Relaxed crystal structures

MoSi2O6 (C2/c), relaxed in r2SCAN+U:
{"group": "C2/c", "cell": {"a": 9.721, "b": 9.066, "c": 5.367, "beta": 110.74}, "sites": [["Mo", "4e", 0, 0.107, 0.25], ["Si", "8f", 0.1939, 0.4188, 0.2473], ["O", "8f", 0.1233, 0.0643, 0.6337], ["O", "8f", 0.1399, 0.2508, 0.2092], ["O", "8f", 0.1386, 0.498, 0.4642]]}

MoB2O6 (C2), relaxed in r2SCAN+U:
{"group": "C2", "cell": {"a": 8.758, "b": 4.339, "c": 5.11, "beta": 88.85}, "sites": [["Mo", "2a", 0, 0.462, 0], ["B", "4c", 0.2573, 0.3081, 0.3736], ["O", "4c", 0.128, 0.2307, 0.1773], ["O", "4c", 0.3992, 0.2057, 0.2195], ["O", "4c", 0.2631, 0.632, 0.399]]}

GeMoO5 (C2/c), relaxed in r2SCAN+U:
{"group": "C2/c", "cell": {"a": 6.762, "b": 8.909, "c": 6.723, "beta": 110.03}, "sites": [["Ge", "4b", 0, 0.5, 0], ["Mo", "4e", 0, 0.1707, 0.25], ["O", "8f", 0.2063, 0.0605, 0.4248], ["O", "8f", 0.0929, 0.2967, 0.1018], ["O", "4e", 0, 0.5632, 0.25]]}

MoTeO6 (P21), relaxed in r2SCAN+U:
{"group": "P2_1", "cell": {"a": 5.28, "b": 5.089, "c": 7.209, "beta": 86.46}, "sites": [["Te", "2a", 0.7493, 0, 0.0016], ["Mo", "2a", 0.7634, 0.0709, 0.4898], ["O", "2a", 0.0586, 0.8105, 0.9374], ["O", "2a", 0.4405, 0.1929, 0.0639], ["O", "2a", 0.7453, 0.894, 0.2553], ["O", "2a", 0.7507, 0.1152, 0.7507], ["O", "2a", 0.9364, 0.7085, 0.554], ["O", "2a", 0.5656, 0.3319, 0.4466]]}

MoTeO6 (P-1), relaxed in r2SCAN+U:
{"group": "P-1", "cell": {"a": 5.282, "b": 5.088, "c": 14.394, "alpha": 89.88, "beta": 86.45, "gamma": 90.03}, "sites": [["Te", "2i", 0.248, 0.7477, 0.1255], ["Te", "2i", 0.7488, 0.2496, 0.1253], ["Mo", "2i", 0.261, 0.8193, 0.3695], ["Mo", "2i", 0.7359, 0.3188, 0.3822], ["O", "2i", 0.5584, 0.5589, 0.0943], ["O", "2i", 0.4401, 0.0574, 0.1572], ["O", "2i", 0.9396, 0.9413, 0.1573], ["O", "2i", 0.0589, 0.4395, 0.0939], ["O", "2i", 0.25, 0.8763, 0.0002], ["O", "2i", 0.2433, 0.6415, 0.2528], ["O", "2i", 0.7474, 0.3624, 0.2508], ["O", "2i", 0.4353, 0.4565, 0.4035], ["O", "2i", 0.5621, 0.9557, 0.3494], ["O", "2i", 0.0661, 0.0831, 0.3491], ["O", "2i", 0.9342, 0.5813, 0.4032], ["O", "2i", 0.2471, 0.8501, 0.5017]]}

MoTeO6 (C2/c), relaxed in r2SCAN+U:
{"group": "C2/c", "cell": {"a": 10.473, "b": 10.01, "c": 7.379, "beta": 86.71}, "sites": [["Mo", "8f", 0.7489, 0.9944, 0.0357], ["Te", "8f", 0.4988, 0.2511, 0.0001], ["O", "8f", 0.8999, 0.9041, 0.9443], ["O", "8f", 0.599, 0.0992, 0.0575], ["O", "8f", 0.8485, 0.1509, 0.0582], ["O", "8f", 0.6523, 0.8497, 0.9432], ["O", "8f", 0.7491, 0.9402, 0.2551], ["O", "4e", 0, 0.8129, 0.25], ["O", "4e", 0, 0.3112, 0.25]]}
